Relaxed surfaces of LaCo2Al3 (Cmcm)

Miller indices refer to the conventional cell with roughly a = 10.3 Å, b = 7.9 Å, c = 5.0 Å. A slab's termination, or an adsorbate's site, needn't be the most stable one. Unless it was free, the lattice is the bulk crystal's, which may come from another functional.

A (100) slab (18 Al, 12 Co and 6 La atoms, net moment 0.7 μB), relaxed in r2SCAN with the first 12 atoms held:
36
Lattice="4.9995 0 0 0 7.9441 0 0 0 29.0106" pbc="T T F"
Al 1.25 1.798 12.952
Co 0 3.972 13
Co 2.5 3.972 13
Al 3.75 6.146 12.952
Co 0 0 13.984
Co 2.5 0 13.984
Al 3.75 2.174 14.032
Al 1.25 5.77 14.032
Al 3.75 0.504 16.058
La 1.25 2.766 16.058
La 3.75 5.178 16.058
Al 1.25 7.441 16.058
Al 3.75 2.119 7.847
Al 1.25 5.825 7.847
Co 0 0 8.321
Co 2.5 0 8.321
Al 1.25 1.971 8.596
Al 3.75 5.973 8.596
Co 0 3.972 8.889
Co 2.5 3.972 8.889
La 3.75 1.238 10.869
Al 1.25 3.454 10.928
Al 3.75 4.49 10.928
La 1.25 6.706 10.869
Al 3.75 2.224 18.032
Al 1.25 5.72 18.032
Co 0 0 18.176
Co 2.5 0 18.176
Al 1.25 1.83 19.163
Co 0 3.972 19.161
Co 2.5 3.972 19.161
Al 3.75 6.114 19.163
La 3.75 1.326 21.024
La 1.25 6.619 21.024
Al 1.25 3.372 21.317
Al 3.75 4.572 21.317

A (110) slab (12 Al, 8 Co and 4 La atoms, net moment 1.3 μB), relaxed in r2SCAN with the first 10 atoms held:
24
Lattice="4.9995 0 0 0 6.4897 0 0 0 27.4323" pbc="T T F"
Al 1.25 5.378 11.541
Al 1.25 2.753 11.622
Co 0 0.837 12.412
Co 2.5 0.837 12.412
La 3.75 3.993 13.33
Al 1.25 5.957 14.102
Al 3.75 0.553 14.466
La 1.25 2.517 15.238
Co 0 5.673 16.156
Co 2.5 5.673 16.156
Al 1.25 4.537 8.004
Al 3.75 5.28 8.222
La 1.25 1.066 8.933
Co 0.006 4.002 9.92
Co 2.494 4.002 9.92
Al 3.75 2.129 10.704
Al 3.75 5.989 10.729
Al 3.75 3.745 16.875
Al 3.75 1.097 17.06
Al 1.25 0.542 17.93
Al 1.25 4.378 17.855
Co 2.534 2.512 18.673
Co 4.965 2.512 18.673
La 3.75 5.482 19.485

A (120) slab (36 Al, 24 Co and 12 La atoms), relaxed in r2SCAN:
72
Lattice="4.9995 0 0 0 22.0122 0 0 0 26.7145" pbc="T T F"
Al 3.75 6.775 7.957
La 1.25 8.997 8.065
Co 2.559 12.535 8.122
Co 4.94 12.535 8.122
Al 3.75 14.694 8.262
Al 1.25 17.715 8.495
Al 1.25 14.378 9.118
Al 3.75 10.794 9.307
Al 3.75 0.709 9.536
La 3.75 19.471 9.465
Al 1.25 21.615 9.527
La 1.25 3.133 9.642
Co 2.623 16.329 9.679
Co 4.876 16.329 9.679
Co 0.085 6.229 9.827
Co 2.415 6.229 9.827
Al 1.25 11.735 10.019
Al 3.75 8.316 10.146
Al 3.75 4.666 11.061
Al 1.25 7.959 11.099
Co 0.058 10.071 11.331
Co 2.442 10.071 11.331
La 3.75 13.368 11.352
Al 1.25 15.443 11.55
Co 0.03 21.907 11.613
Co 2.47 21.907 11.613
Al 3.75 2.05 11.735
Al 3.75 16.604 11.749
Al 1.25 5.43 11.894
La 1.25 18.674 11.865
Al 1.25 1.734 12.677
Co 2.567 3.782 13.041
Co 4.932 3.782 13.041
Al 3.75 20.352 12.977
La 3.75 7.137 13.17
Al 3.75 10.382 13.316
Al 1.25 9.253 13.396
La 1.25 12.5 13.544
Co 0.067 15.853 13.673
Co 2.432 15.853 13.673
Al 1.25 21.296 13.738
Al 3.75 17.901 14.037
La 3.75 0.962 14.849
Al 3.75 14.206 14.821
Al 1.25 3.031 14.965
Al 1.25 17.585 14.981
Co 2.528 19.74 15.1
Co 4.971 19.74 15.1
Al 3.75 4.192 15.163
La 1.25 6.268 15.362
Co 2.557 9.564 15.382
Co 4.942 9.564 15.382
Al 3.75 11.677 15.614
Al 1.25 14.971 15.654
Al 1.25 11.319 16.568
Al 3.75 7.902 16.695
Co 2.585 13.405 16.887
Co 4.915 13.405 16.887
Co 0.123 3.306 17.035
Co 2.377 3.306 17.035
La 3.75 16.503 17.073
Al 1.25 18.926 17.181
Al 3.75 20.035 17.183
La 1.25 0.167 17.252
Al 1.25 8.843 17.408
Al 3.75 5.258 17.595
Al 3.75 1.922 18.222
Al 1.25 4.94 18.452
Co 0.059 7.1 18.591
Co 2.44 7.1 18.591
La 3.75 10.641 18.648
Al 1.25 12.862 18.757

A (530) slab (42 Al, 28 Co and 14 La atoms), relaxed in r2SCAN:
84
Lattice="4.9995 0 0 0 25.1293 0 0 0 27.1412" pbc="T T F"
Co 2.561 20.702 7.971
Co 4.938 20.702 7.971
La 1.25 24.44 8.015
Al 3.75 3.217 8.142
Al 1.25 15.762 8.181
Al 3.75 18.55 8.191
La 3.75 14.021 9.147
Al 1.25 18.935 9.117
Al 3.75 22.485 9.097
La 1.25 5.151 9.306
Al 1.25 9.01 9.331
Co 0.085 1.819 9.517
Co 2.415 1.819 9.517
Al 3.75 9.957 9.695
Co 2.571 17.012 9.687
Co 4.928 17.012 9.687
Al 1.25 21.637 9.789
Al 3.75 24.988 9.909
Al 3.75 3.516 10.785
Al 1.25 15.176 10.82
Al 1.25 0.158 11.005
Co 2.56 8.153 11.052
Co 4.939 8.153 11.052
La 1.25 11.722 11.065
La 3.75 19.832 11.191
Co 2.521 23.243 11.158
Co 4.978 23.243 11.158
Al 3.75 6.065 11.328
Al 1.25 2.759 11.457
Al 3.75 16.126 11.578
Al 1.25 6.486 12.358
Al 3.75 9.838 12.353
Al 1.25 21.476 12.428
Co 0.01 4.42 12.753
Co 2.489 4.42 12.753
Co 0.041 14.459 12.835
Co 2.459 14.459 12.835
La 1.25 17.903 12.782
La 3.75 1.002 12.879
Al 1.25 9.037 12.946
Al 3.75 12.433 13.007
Al 3.75 22.435 13.055
Al 1.25 2.71 14.087
Al 1.25 12.712 14.133
Al 3.75 16.108 14.195
Co 2.541 10.686 14.306
Co 4.958 10.686 14.306
La 1.25 24.143 14.262
La 3.75 7.242 14.36
Co 2.51 20.725 14.388
Co 4.989 20.725 14.388
Al 3.75 3.669 14.713
Al 1.25 15.307 14.789
Al 3.75 18.659 14.783
Al 1.25 9.019 15.563
Al 3.75 22.386 15.684
Al 1.25 19.081 15.813
La 1.25 5.314 15.949
Co 0.021 1.903 15.983
Co 2.479 1.903 15.983
La 3.75 13.422 16.076
Co 0.06 16.992 16.089
Co 2.439 16.992 16.089
Al 3.75 24.987 16.136
Al 3.75 9.969 16.321
Al 1.25 21.63 16.356
Al 1.25 0.157 17.231
Al 3.75 3.509 17.352
Al 1.25 15.187 17.447
Co 0.072 8.132 17.453
Co 2.428 8.132 17.453
Co 2.584 23.326 17.624
Co 4.915 23.326 17.624
Al 3.75 16.135 17.81
La 3.75 19.994 17.835
Al 1.25 2.661 18.043
Al 3.75 6.21 18.024
La 1.25 11.124 17.994
Al 1.25 6.595 18.95
Al 3.75 9.382 18.959
Al 1.25 21.929 18.999
La 3.75 0.706 19.126
Co 0.061 4.443 19.17
Co 2.439 4.443 19.17

A (100) slab (36 Al, 24 Co and 12 La atoms), relaxed in r2SCAN:
72
Lattice="4.9995 0 0 0 15.8882 0 0 0 31.0365" pbc="T T F"
Al 1.25 11.314 7.794
Al 3.75 12.463 7.78
La 1.25 14.659 8.094
La 3.75 9.133 8.158
Al 1.25 1.889 9.753
Al 3.75 6.059 9.841
Co 2.501 11.907 9.938
Co 4.998 11.907 9.938
Al 3.75 14.013 9.909
Al 1.25 9.81 9.97
Co 0 3.97 10.291
Co 2.5 3.97 10.291
Al 3.75 1.954 10.546
Al 1.25 5.975 10.639
Co 0.074 15.823 10.797
Co 2.425 15.823 10.797
Co 2.572 8.007 10.874
Co 4.927 8.007 10.874
Al 1.25 13.615 11.039
Al 3.75 10.219 11.09
La 1.25 2.743 12.796
Al 3.75 0.495 12.851
La 3.75 5.207 12.916
Al 1.25 7.442 12.927
Al 1.25 15.395 12.945
Al 3.75 8.453 13.014
La 3.75 13.118 13.007
La 1.25 10.699 13.106
Al 3.75 2.194 14.854
Al 1.25 5.77 14.975
Al 1.25 13.725 14.974
Co 2.525 15.877 14.989
Co 4.974 15.877 14.989
Co 0.014 7.955 15.055
Co 2.486 7.955 15.055
Al 3.75 10.103 15.101
Al 1.25 1.813 15.934
Co 2.514 3.961 15.98
Co 4.986 3.961 15.98
Co 0.026 11.927 16.046
Co 2.474 11.927 16.046
Al 3.75 6.145 16.059
Al 3.75 14.079 16.06
Al 1.25 9.723 16.181
La 3.75 1.217 17.929
Al 1.25 3.464 18.021
La 1.25 14.686 18.028
Al 3.75 4.474 18.109
La 1.25 6.709 18.118
Al 3.75 12.41 18.089
La 3.75 9.174 18.239
Al 1.25 11.421 18.184
Al 1.25 1.698 19.945
Al 3.75 14.19 19.997
Co 0.072 3.91 20.161
Co 2.428 3.91 20.161
Co 2.574 11.983 20.237
Co 4.925 11.983 20.237
Al 3.75 5.943 20.396
Al 1.25 9.963 20.489
Co 0 7.948 20.743
Co 2.499 7.948 20.743
Co 0.001 0.01 21.098
Co 2.498 0.01 21.098
Al 3.75 2.106 21.064
Al 1.25 13.792 21.126
Al 1.25 5.858 21.193
Al 3.75 10.029 21.282
La 1.25 2.784 22.877
La 3.75 13.146 22.941
Al 3.75 0.604 23.241
Al 1.25 15.343 23.256
